Relaxed surfaces of Nb5Sc2Ga3Al20 (Amm2)

Miller indices refer to the conventional cell with roughly a = 3.9 Å, b = 3.9 Å, c = 64.6 Å. A slab's termination, or an adsorbate's site, needn't be the most stable one. Unless it was free, the lattice is the bulk crystal's, which may come from another functional.

A (001) slab (20 Al, 3 Ga, 5 Nb and 2 Sc atoms), relaxed in r2SCAN with the first 16 atoms held:
30
Lattice="3.8658 0 0 0 3.8723 0 0 0 45.1901" pbc="T T F"
Ga 1.933 0 6.143
Al 0 1.936 6.188
Al 0 0 8.3
Al 1.933 1.936 8.302
Sc 1.933 0 10.504
Ga 0 1.936 10.675
Al 0 0 12.798
Al 1.933 1.936 12.805
Al 1.933 0 14.91
Nb 0 1.936 14.934
Al 0 0 17.073
Al 1.933 1.936 17.072
Nb 1.933 0 19.209
Al 0 1.936 19.213
Al 0 0 21.347
Al 1.933 1.936 21.348
Al 1.933 0 23.486
Nb 0 1.936 23.485
Al 0 0 25.624
Al 1.933 1.936 25.624
Nb 1.933 0 27.76
Al 0 1.936 27.765
Al 0 0 29.903
Al 1.933 1.936 29.903
Nb 0 1.936 32.026
Al 1.933 0 32.075
Al 0 0 34.178
Al 1.933 1.936 34.178
Ga 0 1.936 36.155
Sc 1.933 0 36.497

A (001) slab (20 Al, 3 Ga, 5 Nb and 2 Sc atoms), relaxed in r2SCAN with the first 16 atoms held:
30
Lattice="3.8658 0 0 0 3.8723 0 0 0 45.1901" pbc="T T F"
Sc 1.933 0 6.189
Ga 0 1.936 6.536
Al 0 0 8.513
Al 1.933 1.936 8.513
Al 1.933 0 10.647
Nb 0 1.936 10.655
Al 0 0 12.795
Al 1.933 1.936 12.796
Nb 1.933 0 14.928
Al 0 1.936 14.94
Al 0 0 17.07
Al 1.933 1.936 17.07
Al 1.933 0 19.208
Nb 0 1.936 19.205
Al 0 0 21.343
Al 1.933 1.936 21.342
Nb 1.933 0 23.48
Al 0 1.936 23.488
Al 0 0 25.623
Al 1.933 1.936 25.624
Al 1.933 0 27.806
Nb 0 1.936 27.762
Al 0 0 29.902
Al 1.933 1.936 29.901
Sc 1.933 0 32.19
Ga 0 1.936 32.175
Al 0 0 34.411
Al 1.933 1.936 34.41
Al 0 1.936 36.525
Ga 1.933 0 36.566

A (001) slab with H added as an adsorbate (80 Al, 12 Ga, 1 H, 20 Nb and 8 Sc atoms), relaxed in r2SCAN with the first 64 atoms held:
121
Lattice="0 7.7447 0 -7.7315 -3.8723 0 0 0 45.1901" pbc="T T F"
Ga -5.799 0 6.143
Ga -1.933 0 6.143
Ga -5.799 3.872 6.143
Ga -1.933 3.872 6.143
Al -3.866 -1.936 6.188
Al -3.866 1.936 6.188
Al 0 1.936 6.188
Al 0 5.809 6.188
Al -5.799 -1.936 8.302
Al -3.866 0 8.3
Al 0 0 8.3
Al -5.799 1.936 8.302
Al -1.933 1.936 8.302
Al -3.866 3.872 8.3
Al 0 3.872 8.3
Al -1.933 5.809 8.302
Sc -5.799 0 10.504
Sc -1.933 0 10.504
Sc -5.799 3.872 10.504
Sc -1.933 3.872 10.504
Ga -3.866 -1.936 10.675
Ga -3.866 1.936 10.675
Ga 0 1.936 10.675
Ga 0 5.809 10.675
Al -5.799 -1.936 12.805
Al -3.866 0 12.798
Al 0 0 12.798
Al -5.799 1.936 12.805
Al -1.933 1.936 12.805
Al -3.866 3.872 12.798
Al 0 3.872 12.798
Al -1.933 5.809 12.805
Nb -3.866 -1.936 14.934
Al -5.799 0 14.91
Al -1.933 0 14.91
Nb -3.866 1.936 14.934
Nb 0 1.936 14.934
Al -5.799 3.872 14.91
Al -1.933 3.872 14.91
Nb 0 5.809 14.934
Al -5.799 -1.936 17.072
Al -3.866 0 17.073
Al 0 0 17.073
Al -5.799 1.936 17.072
Al -1.933 1.936 17.072
Al -3.866 3.872 17.073
Al 0 3.872 17.073
Al -1.933 5.809 17.072
Al -3.866 -1.936 19.213
Nb -5.799 0 19.209
Nb -1.933 0 19.209
Al -3.866 1.936 19.213
Al 0 1.936 19.213
Nb -5.799 3.872 19.209
Nb -1.933 3.872 19.209
Al 0 5.809 19.213
Al -5.799 -1.936 21.348
Al -3.866 0 21.347
Al 0 0 21.347
Al -5.799 1.936 21.348
Al -1.933 1.936 21.348
Al -3.866 3.872 21.347
Al 0 3.872 21.347
Al -1.933 5.809 21.348
Nb -3.866 -1.936 23.484
Al -5.799 0 23.485
Al -1.933 0 23.485
Nb -3.866 1.936 23.484
Nb 0 1.936 23.484
Al -5.799 3.872 23.485
Al -1.933 3.872 23.485
Nb 0 5.808 23.484
Al -5.799 -1.936 25.622
Al -3.866 0 25.623
Al 0 0 25.623
Al -5.799 1.936 25.622
Al -1.933 1.936 25.622
Al -3.866 3.872 25.623
Al 0 3.872 25.623
Al -1.933 5.808 25.622
Al -3.866 -1.937 27.761
Nb -5.799 0 27.761
Nb -1.933 0 27.76
Al -3.866 1.936 27.761
Al 0 1.935 27.761
Nb -5.799 3.872 27.76
Nb -1.933 3.872 27.761
Al 0 5.809 27.761
Al -5.8 -1.938 29.902
Al -3.865 0 29.899
Al 0 0 29.899
Al -5.8 1.937 29.902
Al -1.932 1.934 29.902
Al -3.866 3.872 29.899
Al 0 3.872 29.899
Al -1.932 5.809 29.902
Nb -3.866 -1.937 32.027
Nb -3.866 1.936 32.027
Nb 0 1.939 32.026
Nb 0 5.805 32.026
Al -5.789 -0.001 32.061
Al -1.935 -0.001 32.077
Al -5.797 3.872 32.077
Al -1.943 3.872 32.061
Al 0 3.871 34.139
Al -5.775 -1.933 34.174
Al -3.85 -0.001 34.199
Al 0 -0.001 34.161
Al -5.774 1.931 34.173
Al -1.957 1.939 34.174
Al -3.882 3.872 34.199
Al -1.957 5.804 34.173
Ga 0 1.997 36.073
Ga 0 5.745 36.071
Ga -3.866 1.935 36.211
Ga -3.866 5.807 36.211
Sc -5.787 -0.001 36.495
Sc -1.811 -0.001 36.529
Sc -5.921 3.871 36.529
Sc -1.945 3.871 36.495
H 0 0.001 37.498

A (001) slab with H added as an adsorbate (80 Al, 12 Ga, 1 H, 20 Nb and 8 Sc atoms), relaxed in r2SCAN with the first 64 atoms held:
121
Lattice="0 7.7447 0 -7.7315 -3.8723 0 0 0 45.1901" pbc="T T F"
Sc -5.799 0 6.189
Sc -1.933 0 6.189
Sc -5.799 3.872 6.189
Sc -1.933 3.872 6.189
Ga -3.866 -1.936 6.536
Ga -3.866 1.936 6.536
Ga 0 1.936 6.536
Ga 0 5.809 6.536
Al -5.799 -1.936 8.513
Al -3.866 0 8.513
Al 0 0 8.513
Al -5.799 1.936 8.513
Al -1.933 1.936 8.513
Al -3.866 3.872 8.513
Al 0 3.872 8.513
Al -1.933 5.809 8.513
Al -5.799 0 10.647
Al -1.933 0 10.647
Al -5.799 3.872 10.647
Al -1.933 3.872 10.647
Nb -3.866 -1.936 10.655
Nb -3.866 1.936 10.655
Nb 0 1.936 10.655
Nb 0 5.809 10.655
Al -5.799 -1.936 12.796
Al -3.866 0 12.795
Al 0 0 12.795
Al -5.799 1.936 12.796
Al -1.933 1.936 12.796
Al -3.866 3.872 12.795
Al 0 3.872 12.795
Al -1.933 5.809 12.796
Al -3.866 -1.936 14.94
Nb -5.799 0 14.928
Nb -1.933 0 14.928
Al -3.866 1.936 14.94
Al 0 1.936 14.94
Nb -5.799 3.872 14.928
Nb -1.933 3.872 14.928
Al 0 5.809 14.94
Al -5.799 -1.936 17.07
Al -3.866 0 17.07
Al 0 0 17.07
Al -5.799 1.936 17.07
Al -1.933 1.936 17.07
Al -3.866 3.872 17.07
Al 0 3.872 17.07
Al -1.933 5.809 17.07
Nb -3.866 -1.936 19.205
Al -5.799 0 19.208
Al -1.933 0 19.208
Nb -3.866 1.936 19.205
Nb 0 1.936 19.205
Al -5.799 3.872 19.208
Al -1.933 3.872 19.208
Nb 0 5.809 19.205
Al -5.799 -1.936 21.342
Al -3.866 0 21.343
Al 0 0 21.343
Al -5.799 1.936 21.342
Al -1.933 1.936 21.342
Al -3.866 3.872 21.343
Al 0 3.872 21.343
Al -1.933 5.809 21.342
Al -3.866 -1.936 23.485
Nb -5.799 0 23.48
Nb -1.933 0 23.48
Al -3.866 1.936 23.485
Al 0 1.936 23.485
Nb -5.799 3.872 23.48
Nb -1.933 3.872 23.48
Al 0 5.809 23.485
Al -5.799 -1.936 25.622
Al -3.866 0 25.62
Al 0 0 25.62
Al -5.798 1.936 25.622
Al -1.932 1.936 25.622
Al -3.866 3.872 25.62
Al 0 3.872 25.62
Al -1.933 5.809 25.622
Nb -3.866 -1.936 27.761
Al -5.799 0 27.796
Al -1.932 0 27.796
Nb -3.865 1.936 27.761
Nb 0 1.936 27.761
Al -5.799 3.872 27.796
Al -1.932 3.873 27.796
Nb 0 5.809 27.757
Al -5.802 -1.936 29.896
Al -3.866 0 29.897
Al -5.8 1.936 29.896
Al -1.929 1.936 29.896
Al -3.866 3.872 29.897
Al 0 3.877 29.897
Al -1.932 5.809 29.896
Al 0 7.74 29.897
Ga -3.868 1.936 32.136
Ga 0 1.936 32.144
Ga -3.863 5.809 32.136
Sc -5.8 0 32.188
Sc -1.931 0 32.188
Sc -5.8 3.872 32.188
Sc -1.931 3.872 32.188
Ga 0 5.809 32.155
Al -5.79 -1.936 34.386
Al -3.866 0 34.375
Al -5.789 1.936 34.37
Al -1.942 1.936 34.386
Al -3.866 3.872 34.375
Al 0 3.896 34.386
Al -1.942 5.809 34.37
Al 0 7.721 34.386
Al 0 1.936 36.33
Al -3.979 -1.936 36.516
Ga -1.998 -0.116 36.486
Ga -5.734 0.116 36.486
Al -3.753 1.936 36.516
Ga -5.734 3.757 36.486
Ga -1.998 3.988 36.486
Al 0 5.809 36.505
H 0 1.936 37.919

A (001) slab with N added as an adsorbate (80 Al, 12 Ga, 1 N, 20 Nb and 8 Sc atoms), relaxed in r2SCAN with the first 64 atoms held:
121
Lattice="0 7.7447 0 -7.7315 -3.8723 0 0 0 45.1901" pbc="T T F"
Sc -5.799 0 6.189
Sc -1.933 0 6.189
Sc -5.799 3.872 6.189
Sc -1.933 3.872 6.189
Ga -3.866 -1.936 6.536
Ga -3.866 1.936 6.536
Ga 0 1.936 6.536
Ga 0 5.809 6.536
Al -5.799 -1.936 8.513
Al -3.866 0 8.513
Al 0 0 8.513
Al -5.799 1.936 8.513
Al -1.933 1.936 8.513
Al -3.866 3.872 8.513
Al 0 3.872 8.513
Al -1.933 5.809 8.513
Al -5.799 0 10.647
Al -1.933 0 10.647
Al -5.799 3.872 10.647
Al -1.933 3.872 10.647
Nb -3.866 -1.936 10.655
Nb -3.866 1.936 10.655
Nb 0 1.936 10.655
Nb 0 5.809 10.655
Al -5.799 -1.936 12.796
Al -3.866 0 12.795
Al 0 0 12.795
Al -5.799 1.936 12.796
Al -1.933 1.936 12.796
Al -3.866 3.872 12.795
Al 0 3.872 12.795
Al -1.933 5.809 12.796
Al -3.866 -1.936 14.94
Nb -5.799 0 14.928
Nb -1.933 0 14.928
Al -3.866 1.936 14.94
Al 0 1.936 14.94
Nb -5.799 3.872 14.928
Nb -1.933 3.872 14.928
Al 0 5.809 14.94
Al -5.799 -1.936 17.07
Al -3.866 0 17.07
Al 0 0 17.07
Al -5.799 1.936 17.07
Al -1.933 1.936 17.07
Al -3.866 3.872 17.07
Al 0 3.872 17.07
Al -1.933 5.809 17.07
Nb -3.866 -1.936 19.205
Al -5.799 0 19.208
Al -1.933 0 19.208
Nb -3.866 1.936 19.205
Nb 0 1.936 19.205
Al -5.799 3.872 19.208
Al -1.933 3.872 19.208
Nb 0 5.809 19.205
Al -5.799 -1.936 21.342
Al -3.866 0 21.343
Al 0 0 21.343
Al -5.799 1.936 21.342
Al -1.933 1.936 21.342
Al -3.866 3.872 21.343
Al 0 3.872 21.343
Al -1.933 5.809 21.342
Al -3.867 -1.936 23.488
Nb -5.799 0 23.478
Nb -1.934 0 23.478
Al -3.867 1.936 23.488
Al -0.001 1.936 23.489
Nb -5.799 3.873 23.478
Nb -1.934 3.873 23.478
Al -0.001 5.809 23.489
Al -5.802 -1.937 25.62
Al -3.867 0 25.62
Al -0.002 0 25.621
Al -5.801 1.937 25.62
Al -1.934 1.937 25.622
Al -3.868 3.873 25.62
Al -0.002 3.873 25.622
Al -1.934 5.809 25.619
Al -5.801 0.001 27.801
Al -1.937 0 27.802
Nb -3.868 1.939 27.758
Nb -0.003 1.935 27.757
Al -5.801 3.873 27.804
Al -1.934 3.872 27.806
Nb -3.866 5.807 27.758
Nb -0.003 5.809 27.755
Al -5.797 -1.934 29.897
Al -3.87 0.001 29.902
Al -0.004 -0.002 29.898
Al -5.804 1.936 29.899
Al -1.94 1.935 29.898
Al -3.872 3.876 29.905
Al -0.003 3.872 29.898
Al -1.943 5.81 29.899
Sc -5.781 -0.011 32.161
Sc -1.931 0.015 32.216
Ga -3.88 1.926 32.249
Ga -0.002 1.944 32.206
Sc -5.814 3.886 32.206
Sc -1.954 3.854 32.17
Ga 0 5.802 32.198
Ga -3.867 -1.933 32.275
Al -7.714 0.002 34.286
Al -5.771 1.872 34.297
Al -1.95 5.815 34.266
Al -7.722 -3.837 34.427
Al -5.802 -1.855 34.396
Al -1.97 1.924 34.396
Al -3.903 3.868 34.358
Al -3.873 -0.008 34.509
N -7.531 3.679 36.349
Ga -1.937 3.847 36.27
Al -0.024 5.709 36.29
Al -3.906 5.679 36.47
Ga -5.566 3.711 36.695
Al -5.229 1.193 36.937
Al -0.849 1.217 36.904
Ga -7.093 -0.646 36.988
Ga -3.064 0.161 37.298

A (001) slab with N added as an adsorbate (80 Al, 12 Ga, 1 N, 20 Nb and 8 Sc atoms), relaxed in r2SCAN with the first 64 atoms held:
121
Lattice="0 7.7447 0 -7.7315 -3.8723 0 0 0 45.1901" pbc="T T F"
Ga -5.799 0 6.143
Ga -1.933 0 6.143
Ga -5.799 3.872 6.143
Ga -1.933 3.872 6.143
Al -3.866 -1.936 6.188
Al -3.866 1.936 6.188
Al 0 1.936 6.188
Al 0 5.809 6.188
Al -5.799 -1.936 8.302
Al -3.866 0 8.3
Al 0 0 8.3
Al -5.799 1.936 8.302
Al -1.933 1.936 8.302
Al -3.866 3.872 8.3
Al 0 3.872 8.3
Al -1.933 5.809 8.302
Sc -5.799 0 10.504
Sc -1.933 0 10.504
Sc -5.799 3.872 10.504
Sc -1.933 3.872 10.504
Ga -3.866 -1.936 10.675
Ga -3.866 1.936 10.675
Ga 0 1.936 10.675
Ga 0 5.809 10.675
Al -5.799 -1.936 12.805
Al -3.866 0 12.798
Al 0 0 12.798
Al -5.799 1.936 12.805
Al -1.933 1.936 12.805
Al -3.866 3.872 12.798
Al 0 3.872 12.798
Al -1.933 5.809 12.805
Nb -3.866 -1.936 14.934
Al -5.799 0 14.91
Al -1.933 0 14.91
Nb -3.866 1.936 14.934
Nb 0 1.936 14.934
Al -5.799 3.872 14.91
Al -1.933 3.872 14.91
Nb 0 5.809 14.934
Al -5.799 -1.936 17.072
Al -3.866 0 17.073
Al 0 0 17.073
Al -5.799 1.936 17.072
Al -1.933 1.936 17.072
Al -3.866 3.872 17.073
Al 0 3.872 17.073
Al -1.933 5.809 17.072
Al -3.866 -1.936 19.213
Nb -5.799 0 19.209
Nb -1.933 0 19.209
Al -3.866 1.936 19.213
Al 0 1.936 19.213
Nb -5.799 3.872 19.209
Nb -1.933 3.872 19.209
Al 0 5.809 19.213
Al -5.799 -1.936 21.348
Al -3.866 0 21.347
Al 0 0 21.347
Al -5.799 1.936 21.348
Al -1.933 1.936 21.348
Al -3.866 3.872 21.347
Al 0 3.872 21.347
Al -1.933 5.809 21.348
Nb -3.865 -1.936 23.485
Al -5.799 -0.001 23.485
Al -1.933 0 23.486
Nb -3.866 1.936 23.485
Nb 0 1.936 23.485
Al -5.799 3.873 23.485
Al -1.933 3.872 23.486
Nb 0.001 5.809 23.485
Al -5.799 -1.936 25.623
Al -3.865 -0.001 25.624
Al 0 0.001 25.624
Al -5.799 1.936 25.622
Al -1.934 1.936 25.623
Al -3.865 3.874 25.624
Al 0 3.871 25.624
Al -1.932 5.809 25.623
Nb -5.799 -0.004 27.762
Nb -1.933 0 27.761
Al -7.73 1.936 27.759
Al -3.867 1.936 27.759
Al -0.002 1.936 27.764
Nb -5.799 3.876 27.762
Nb -1.933 3.872 27.761
Al -3.864 5.809 27.764
Al -5.799 -1.936 29.906
Al -3.865 0.003 29.898
Al -5.799 1.936 29.895
Al -1.931 1.936 29.902
Al -3.865 3.869 29.898
Al 0 3.876 29.898
Al -1.935 5.809 29.902
Al 0 7.741 29.898
Nb -3.853 1.936 32.006
Nb -0.013 5.809 32.006
Nb -7.717 -1.936 32.07
Nb -3.881 -1.936 32.07
Al -5.799 0.012 32.075
Al -1.933 0 32.073
Al -5.799 3.86 32.075
Al -1.933 3.872 32.073
Al -3.84 0.035 34.146
Al -5.799 1.936 34.131
Al -3.84 3.838 34.146
Al -0.026 3.907 34.146
Al -0.026 7.71 34.146
Al -5.799 -1.936 34.16
Al -1.877 1.936 34.201
Al -1.989 5.809 34.201
N -5.799 -1.936 36.132
Ga -3.817 1.936 36.095
Ga -0.049 5.809 36.095
Sc -1.933 0 36.507
Sc -5.799 0.095 36.477
Sc -5.799 3.777 36.477
Sc -1.933 3.872 36.507
Ga -0.055 1.936 36.656
Ga -3.811 5.809 36.656

A (001) slab (80 Al, 12 Ga, 20 Nb and 8 Sc atoms), relaxed in r2SCAN with the first 64 atoms held:
120
Lattice="0 7.7447 0 -7.7315 -3.8723 0 0 0 45.1901" pbc="T T F"
Ga -5.799 0 6.143
Ga -1.933 0 6.143
Ga -5.799 3.872 6.143
Ga -1.933 3.872 6.143
Al -3.866 -1.936 6.188
Al -3.866 1.936 6.188
Al 0 1.936 6.188
Al 0 5.809 6.188
Al -5.799 -1.936 8.302
Al -3.866 0 8.3
Al 0 0 8.3
Al -5.799 1.936 8.302
Al -1.933 1.936 8.302
Al -3.866 3.872 8.3
Al 0 3.872 8.3
Al -1.933 5.809 8.302
Sc -5.799 0 10.504
Sc -1.933 0 10.504
Sc -5.799 3.872 10.504
Sc -1.933 3.872 10.504
Ga -3.866 -1.936 10.675
Ga -3.866 1.936 10.675
Ga 0 1.936 10.675
Ga 0 5.809 10.675
Al -5.799 -1.936 12.805
Al -3.866 0 12.798
Al 0 0 12.798
Al -5.799 1.936 12.805
Al -1.933 1.936 12.805
Al -3.866 3.872 12.798
Al 0 3.872 12.798
Al -1.933 5.809 12.805
Nb -3.866 -1.936 14.934
Al -5.799 0 14.91
Al -1.933 0 14.91
Nb -3.866 1.936 14.934
Nb 0 1.936 14.934
Al -5.799 3.872 14.91
Al -1.933 3.872 14.91
Nb 0 5.809 14.934
Al -5.799 -1.936 17.072
Al -3.866 0 17.073
Al 0 0 17.073
Al -5.799 1.936 17.072
Al -1.933 1.936 17.072
Al -3.866 3.872 17.073
Al 0 3.872 17.073
Al -1.933 5.809 17.072
Al -3.866 -1.936 19.213
Nb -5.799 0 19.209
Nb -1.933 0 19.209
Al -3.866 1.936 19.213
Al 0 1.936 19.213
Nb -5.799 3.872 19.209
Nb -1.933 3.872 19.209
Al 0 5.809 19.213
Al -5.799 -1.936 21.348
Al -3.866 0 21.347
Al 0 0 21.347
Al -5.799 1.936 21.348
Al -1.933 1.936 21.348
Al -3.866 3.872 21.347
Al 0 3.872 21.347
Al -1.933 5.809 21.348
Nb -3.866 -1.936 23.485
Al -5.799 0 23.487
Al -1.933 0 23.487
Nb -3.866 1.936 23.484
Nb 0 1.936 23.485
Al -5.799 3.872 23.487
Al -1.933 3.872 23.487
Nb 0 5.809 23.484
Al -5.799 -1.936 25.625
Al -3.866 0 25.626
Al 0 0 25.626
Al -5.799 1.936 25.624
Al -1.933 1.936 25.625
Al -3.866 3.872 25.626
Al 0 3.872 25.626
Al -1.933 5.809 25.625
Al -3.865 -1.936 27.769
Nb -5.799 0 27.761
Nb -1.933 0 27.761
Al -3.866 1.936 27.768
Al 0 1.936 27.769
Nb -5.799 3.873 27.761
Nb -1.933 3.872 27.761
Al 0 5.809 27.768
Al -5.799 -1.936 29.905
Al -3.866 0.001 29.906
Al -5.799 1.936 29.908
Al -1.934 1.936 29.906
Al -3.866 3.872 29.906
Al 0 3.873 29.906
Al -1.932 5.809 29.906
Al 0 7.744 29.906
Nb -3.866 -1.936 32.027
Nb -3.866 1.936 32.029
Nb 0 1.936 32.027
Nb 0 5.809 32.029
Al -5.799 -0.001 32.085
Al -1.933 0 32.084
Al -5.799 3.873 32.085
Al -1.933 3.872 32.084
Al -5.799 -1.936 34.183
Al -3.866 -0.002 34.184
Al 0 0.002 34.184
Al -5.799 1.936 34.187
Al -1.934 1.936 34.183
Al -3.866 3.874 34.184
Al 0 3.871 34.184
Al -1.932 5.809 34.183
Ga -3.865 -1.936 36.157
Ga -3.866 1.936 36.157
Ga -0.001 1.936 36.157
Ga 0 5.809 36.157
Sc -5.799 -0.003 36.503
Sc -1.933 0 36.503
Sc -5.799 3.875 36.503
Sc -1.933 3.872 36.503
